Relaxed structures: CaIn2GeO6

The In and Ca atoms of CaIn2GeO6 were arranged in different patterns on the sites that they share. All patterns used one cell of 20 atoms with 6 of these sites, and the atoms and the lattice relaxed.

CaIn2GeO6 (R-3), R-3 order with 40% unlike pairs, relaxed in r2SCAN (VASP):
{"group": "R-3", "cell": {"a": 5.34, "c": 16.166}, "sites": [["Ca", "3a", 0, 0, 0], ["Ge", "3b", 0, 0, 0.5], ["In", "6c", 0, 0, 0.1952], ["O", "18f", 0.0131, 0.6275, 0.2321]]}

CaIn2GeO6 (R-3), R-3 order with 40% unlike pairs, relaxed in PBEsol (Quantum ESPRESSO):
{"group": "R-3", "cell": {"a": 5.321, "c": 16.093}, "sites": [["Ca", "3a", 0, 0, 0], ["Ge", "3b", 0, 0, 0.5], ["In", "6c", 0, 0, 0.195], ["O", "18f", 0.0116, 0.3842, 0.2327]]}

CaIn2GeO6 (R3), R3 order with 80% unlike pairs, relaxed in r2SCAN (VASP):
{"group": "R3", "cell": {"a": 5.399, "c": 14.229}, "sites": [["Ca", "3a", 0, 0, 0.7236], ["Ge", "3a", 0, 0, 0.5009], ["In", "3a", 0, 0, 0.2087], ["In", "3a", 0, 0, 0.9936], ["O", "9b", 0.0211, 0.2942, 0.5896], ["O", "9b", 0.0762, 0.7396, 0.1014]]}

CaIn2GeO6 (R3), R3 order with 80% unlike pairs, relaxed in PBEsol (Quantum ESPRESSO):
{"group": "R3", "cell": {"a": 5.384, "c": 14.195}, "sites": [["Ca", "3a", 0, 0, 0.7226], ["Ge", "3a", 0, 0, 0.5006], ["In", "3a", 0, 0, 0.2083], ["In", "3a", 0, 0, 0.9929], ["O", "9b", 0.0186, 0.2932, 0.5905], ["O", "9b", 0.0723, 0.7372, 0.1014]]}

CaIn2GeO6 (R3), R3 order with 60% unlike pairs, relaxed in PBEsol (Quantum ESPRESSO):
{"group": "R3", "cell": {"a": 5.353, "c": 30.405}, "sites": [["Ca", "3a", 0, 0, 0.105], ["Ca", "3a", 0, 0, 0.498], ["Ge", "3a", 0, 0, 0.2526], ["Ge", "3a", 0, 0, 0.7477], ["In", "3a", 0, 0, 0.0032], ["In", "3a", 0, 0, 0.3979], ["In", "3a", 0, 0, 0.6041], ["In", "3a", 0, 0, 0.9008], ["O", "9b", 0.0119, 0.6233, 0.8856], ["O", "9b", 0.0121, 0.6277, 0.3767], ["O", "9b", 0.0497, 0.3362, 0.9538], ["O", "9b", 0.0837, 0.3428, 0.4475]]}

CaIn2GeO6 (R-3), R-3 order with 20% unlike pairs, relaxed in r2SCAN (VASP):
{"group": "R-3", "cell": {"a": 5.494, "c": 26.93}, "sites": [["Ca", "6c", 0, 0, 0.3722], ["Ge", "3a", 0, 0, 0], ["Ge", "3b", 0, 0, 0.5], ["In", "6c", 0, 0, 0.1069], ["In", "6c", 0, 0, 0.2445], ["O", "18f", 0.0166, 0.2913, 0.4588], ["O", "18f", 0.0232, 0.4314, 0.6254]]}

CaIn2GeO6 (R-3), R-3 order with 20% unlike pairs, relaxed in PBEsol (Quantum ESPRESSO):
{"group": "R-3", "cell": {"a": 5.483, "c": 26.835}, "sites": [["Ca", "6c", 0, 0, 0.3732], ["Ge", "3a", 0, 0, 0], ["Ge", "3b", 0, 0, 0.5], ["In", "6c", 0, 0, 0.1069], ["In", "6c", 0, 0, 0.2447], ["O", "18f", 0.0162, 0.2917, 0.4585], ["O", "18f", 0.0229, 0.4274, 0.6252]]}
